Relaxed structures: Im-3m Ta(110) on Pm-3m AuZn(110)

11 cells of Ta(110) on 6 of AuZn(110), with [1-13] along [1-11]; the film is strained by −0.4% and −0.4% in the plane and +0.5% along its normal. The learned potential PET-MAD placed the film on the substrate, for up to three pairs of terminations. DFT then relaxed up to 6 Å on each side of the interface, with the rest of the substrate held and the rest of the film rigid, and the same atoms of each slab alone.

The interface (Au36Ta55Zn36), relaxed in r2SCAN+rVV10:
127
Lattice="3.1399 4.4404 0 -12.5594 8.8809 0 0 0 35.84" pbc="T T F"
Zn -4.712 4.438 6.594
Zn -1.573 4.438 6.594
Zn 1.567 4.438 6.594
Zn -10.992 8.879 6.594
Zn -7.852 8.879 6.594
Zn -4.712 8.879 6.594
Au -0.004 2.216 6.683
Au -6.284 6.657 6.683
Au -3.144 6.657 6.683
Au -0.004 6.657 6.683
Au -9.423 11.097 6.683
Au -6.284 11.097 6.683
Zn -1.573 2.22 8.865
Zn 1.567 2.22 8.865
Au -3.14 4.438 8.9
Au 0 4.438 8.9
Au 3.14 4.438 8.9
Zn -7.852 6.661 8.865
Zn -4.712 6.661 8.865
Zn -1.573 6.661 8.865
Au -9.42 8.879 8.9
Au -6.28 8.879 8.9
Au -3.14 8.879 8.9
Zn -7.852 11.101 8.865
Au -3.14 2.22 11.084
Au 0 2.22 11.084
Zn -4.71 4.44 11.084
Zn -1.57 4.44 11.084
Zn 1.57 4.44 11.084
Au -9.42 6.661 11.084
Au -6.28 6.661 11.084
Au -3.14 6.661 11.084
Zn -10.989 8.881 11.084
Zn -7.85 8.881 11.084
Zn -4.71 8.881 11.084
Au -9.42 11.101 11.084
Zn -1.62 2.229 13.207
Au 0.038 4.418 13.248
Zn -10.946 11.016 13.207
Au 3.096 4.388 13.251
Au -6.191 4.494 13.329
Au -3.117 4.489 13.346
Zn -7.934 6.539 13.327
Zn -4.624 6.718 13.33
Zn -1.521 6.684 13.282
Au -9.434 8.773 13.342
Au -6.366 8.765 13.337
Zn -7.891 11.016 13.283
Au -0.005 2.172 15.262
Au -3.041 2.451 15.492
Zn -1.293 4.571 15.478
Au -6.283 6.629 15.484
Zn -11.246 8.673 15.471
Zn -4.7 8.839 15.465
Au -9.518 10.812 15.489
Zn 1.564 4.397 15.559
Au -2.951 6.735 15.565
Au -6.456 10.939 15.568
Zn -4.611 4.582 15.65
Zn -7.959 8.672 15.653
Zn 1.139 1.878 17.587
Zn -1.131 2.51 17.589
Au -2.655 4.525 17.713
Au -6.095 8.468 17.747
Au -9.9 8.742 17.714
Au -6.458 4.8 17.751
Au 0.18 5.176 17.759
Zn -4.399 6.456 17.758
Zn -8.155 6.812 17.761
Zn -1.567 7.252 17.821
Zn -7.849 10.454 17.822
Au -9.59 12.531 17.756
Ta -0.267 0.725 19.979
Ta -2.418 2.577 20.016
Ta 0.276 3.661 19.98
Ta -4.366 4.607 20.024
Ta -6.276 6.634 20.015
Ta -8.185 8.661 20.024
Ta -10.133 10.69 20.016
Ta -1.78 5.744 20.099
Ta -3.73 7.8 20.079
Ta -5.681 9.905 20.078
Ta -7.631 11.963 20.099
Ta 0.004 2.193 22.331
Ta -2.019 4.176 22.349
Ta 0.552 5.387 22.31
Ta -10.531 9.091 22.349
Ta -9.963 12.321 22.31
Ta -6.568 5.011 22.353
Ta -4.011 6.211 22.367
Ta -8.54 7.055 22.367
Ta -1.446 7.414 22.361
Ta -5.982 8.256 22.353
Ta -7.965 10.293 22.361
Ta -0.281 0.578 24.665
Ta -2.279 2.596 24.665
Ta 0.29 3.807 24.665
Ta -4.277 4.615 24.665
Ta -1.708 5.826 24.665
Ta -6.275 6.633 24.665
Ta -3.706 7.844 24.665
Ta -8.273 8.652 24.665
Ta -5.704 9.863 24.665
Ta -10.271 10.67 24.665
Ta -7.702 11.881 24.665
Ta 0.006 2.192 27.038
Ta -1.993 4.21 27.038
Ta -6.56 5.018 27.038
Ta 0.576 5.421 27.038
Ta -3.991 6.229 27.038
Ta -8.558 7.036 27.038
Ta -1.422 7.44 27.038
Ta -5.989 8.247 27.038
Ta -10.556 9.054 27.038
Ta -7.987 10.265 27.038
Ta -9.985 12.284 27.038
Ta -0.277 0.576 29.256
Ta -2.275 2.594 29.256
Ta 0.294 3.805 29.256
Ta -4.273 4.612 29.256
Ta -1.704 5.823 29.256
Ta -6.271 6.631 29.256
Ta -3.702 7.842 29.256
Ta -8.269 8.649 29.256
Ta -5.7 9.86 29.256
Ta -10.267 10.667 29.256
Ta -7.698 11.878 29.256

The strained slab of Im-3m Ta(110) alone (Ta55), relaxed in r2SCAN+rVV10:
55
Lattice="3.1399 4.4404 0 -12.5594 8.8809 0 0 0 22.4" pbc="T T F"
Ta -0.28 0.576 6.624
Ta -2.277 2.593 6.624
Ta 0.292 3.806 6.624
Ta -4.276 4.612 6.625
Ta -1.707 5.824 6.625
Ta -6.274 6.631 6.624
Ta -3.705 7.842 6.624
Ta -8.271 8.649 6.624
Ta -5.703 9.86 6.624
Ta -10.27 10.667 6.625
Ta -7.701 11.879 6.624
Ta 0.007 2.19 8.873
Ta -1.991 4.209 8.873
Ta -6.558 5.016 8.873
Ta 0.578 5.42 8.873
Ta -3.989 6.227 8.873
Ta -8.556 7.035 8.873
Ta -1.42 7.438 8.873
Ta -5.987 8.245 8.873
Ta -10.554 9.053 8.874
Ta -7.985 10.264 8.873
Ta -9.983 12.282 8.873
Ta -0.279 0.576 11.202
Ta -2.277 2.594 11.202
Ta 0.292 3.805 11.202
Ta -4.275 4.612 11.202
Ta -1.706 5.823 11.202
Ta -6.273 6.631 11.202
Ta -3.704 7.842 11.202
Ta -8.271 8.649 11.202
Ta -5.702 9.86 11.202
Ta -10.269 10.668 11.202
Ta -7.7 11.879 11.202
Ta 0.008 2.19 13.575
Ta -1.991 4.208 13.575
Ta -6.558 5.016 13.575
Ta 0.578 5.419 13.575
Ta -3.989 6.226 13.575
Ta -8.556 7.034 13.575
Ta -1.42 7.437 13.575
Ta -5.987 8.245 13.575
Ta -10.554 9.052 13.575
Ta -7.985 10.263 13.575
Ta -9.983 12.282 13.575
Ta -0.275 0.573 15.793
Ta -2.273 2.592 15.793
Ta 0.296 3.803 15.793
Ta -4.271 4.61 15.793
Ta -1.702 5.821 15.793
Ta -6.269 6.628 15.793
Ta -3.7 7.84 15.793
Ta -8.267 8.647 15.793
Ta -5.698 9.858 15.793
Ta -10.265 10.665 15.793
Ta -7.696 11.876 15.793
